Relaxed structures: La0.5Bi0.5Al0.5Sc0.5O3/KNbO3 on La0.5Bi0.5Al0.5Sc0.5O3(001)

Each layer is strained to the substrate's lattice, and an alloy is one ordered cell. In a superlattice, the layers' middles were held while the interfaces relaxed.

Bulk La0.5Bi0.5Al0.5Sc0.5O3, strained in its (001) plane, started from a⁻a⁻c⁻ tilts (La0.5Bi0.5Al0.5Sc0.5O3), relaxed in r2SCAN:
{"group": "P-1", "cell": {"a": 5.536, "b": 5.536, "c": 7.873, "alpha": 90.01, "beta": 91.52, "gamma": 90.0}, "sites": [["Al", "1a", 0, 0, 0], ["Al", "1h", 0.5, 0.5, 0.5], ["Bi", "2i", 0.4502, 0.0096, 0.2395], ["La", "2i", 0.0028, 0.496, 0.7448], ["O", "2i", 0.0325, 0.0615, 0.2373], ["O", "2i", 0.1973, 0.719, 0.032], ["O", "2i", 0.2188, 0.3031, 0.5253], ["O", "2i", 0.2832, 0.1933, 0.9713], ["O", "2i", 0.2886, 0.7679, 0.4585], ["O", "2i", 0.4989, 0.4261, 0.2603], ["Sc", "1b", 0, 0, 0.5], ["Sc", "1e", 0.5, 0.5, 0]]}

Bulk KNbO3, strained in its (001) plane, started from a⁻a⁻c⁻ tilts (KNbO3), relaxed in r2SCAN:
{"group": "I4/mcm", "cell": {"a": 5.536, "c": 8.058}, "sites": [["K", "4b", 0, 0.5, 0.25], ["Nb", "4c", 0, 0, 0], ["O", "4a", 0, 0, 0.25], ["O", "8h", 0.2498, 0.2502, 0]]}

A superlattice of the two layers (6 Al, 6 Bi, 11 K, 7 La, 11 Nb, 72 O and 7 Sc atoms), relaxed in r2SCAN:
120
Lattice="5.536 0 0 0 5.536 0 0.0489 -0.0045 47.6727" pbc="T T T"
Sc 2.742 2.795 0.026
O 4.472 3.88 0
Nb 5.494 0.018 0.11
O 0.074 0.012 2.016
K 5.529 2.741 2.071
O 2.691 2.767 2.107
K 2.769 5.501 2.071
O 4.157 1.388 4.038
Nb 2.783 2.713 4.006
O 4.133 4.183 4.033
O 1.356 1.39 4.091
O 1.368 4.162 4.087
Nb 0.023 5.485 4.117
O 2.774 2.77 6.082
K 5.537 2.755 6.068
K 2.772 5.525 6.067
O 5.518 5.533 6.06
Nb 5.536 0 8.058
O 1.382 1.386 8.057
O 4.15 1.382 8.059
Nb 2.768 2.768 8.058
O 4.154 4.15 8.059
O 1.386 4.154 8.057
K 2.768 0 10.072
O 5.537 0 10.072
O 2.767 2.768 10.072
K 5.536 2.768 10.072
Nb 5.536 0 12.086
O 1.382 1.386 12.087
O 4.15 1.382 12.085
Nb 2.768 2.768 12.086
O 4.154 4.15 12.085
O 1.386 4.154 12.087
K 2.768 0 14.101
O 5.535 0 14.101
O 2.769 2.768 14.101
K 5.536 2.768 14.101
Nb 0.025 0.042 16.124
O 1.379 1.378 16.104
O 4.127 1.358 16.113
Nb 2.789 2.808 16.086
O 1.366 4.128 16.099
O 4.149 4.137 16.125
K 2.778 0.024 18.09
O 2.74 2.752 18.123
K 5.53 2.8 18.085
O 0.031 5.533 18.121
O 4.317 1.522 20.08
Nb 2.751 2.829 20.113
Nb 5.527 0.065 20.177
O 1.237 3.99 20.174
O 3.972 4.332 20.16
O 1.614 1.147 20.265
O 2.871 2.723 22.049
O 5.423 5.532 22.112
K 5.549 2.81 22.259
La 2.794 0.074 22.371
O 1.577 4.435 23.978
O 1.247 1.451 24.05
O 4.061 1.13 24.225
Sc 2.817 2.773 24.156
Al 0.06 5.517 24.151
O 4.352 4.127 24.352
O 0.31 0.178 26.049
Bi 0.182 2.461 26.042
La 2.866 5.381 26.102
O 2.39 2.798 26.201
O 4.315 3.885 27.747
O 3.84 1.183 27.835
Al 2.819 2.779 28.068
Sc 5.53 5.51 28.083
O 1.708 4.346 28.302
O 1.217 1.693 28.352
O 3.23 2.723 29.937
La 2.743 0.167 30
Bi 5.556 2.971 30.006
O 5.166 5.384 30.117
O 1.105 1.56 31.627
O 1.575 4.441 31.707
Al 5.555 -0.002 31.971
Sc 2.787 2.766 31.971
O 3.999 1.092 32.236
O 4.469 3.973 32.315
O 0.416 0.154 33.846
Bi 5.539 2.556 33.915
La 2.831 5.364 33.945
O 2.32 2.805 34.017
O 4.31 3.891 35.526
O 3.887 1.213 35.622
Sc 5.562 -0.002 35.897
Al 2.794 2.766 35.897
O 1.702 4.318 36.171
O 1.279 1.641 36.268
La 2.757 0.167 37.849
O 3.269 2.726 37.777
Bi 0.05 2.975 37.878
O 5.172 5.378 37.948
O 1.12 1.561 39.468
O 1.586 4.434 39.539
Al 5.564 -0.004 39.787
Sc 2.811 2.767 39.793
O 4.013 1.093 40.056
O 4.48 3.974 40.142
O 0.419 0.146 41.628
Bi 5.577 2.553 41.713
O 2.36 2.805 41.818
La 2.838 5.366 41.755
O 3.897 1.198 43.439
O 4.365 3.84 43.385
Sc 0.059 0.016 43.641
Al 2.771 2.757 43.681
O 1.733 4.336 43.9
O 1.297 1.618 43.987
La 2.733 0.18 45.614
O 3.205 2.744 45.554
Bi 5.405 3.043 45.594
O 5.223 5.334 45.655
O 1.195 1.498 47.295
O 1.613 4.405 47.376
O 3.974 1.078 47.662
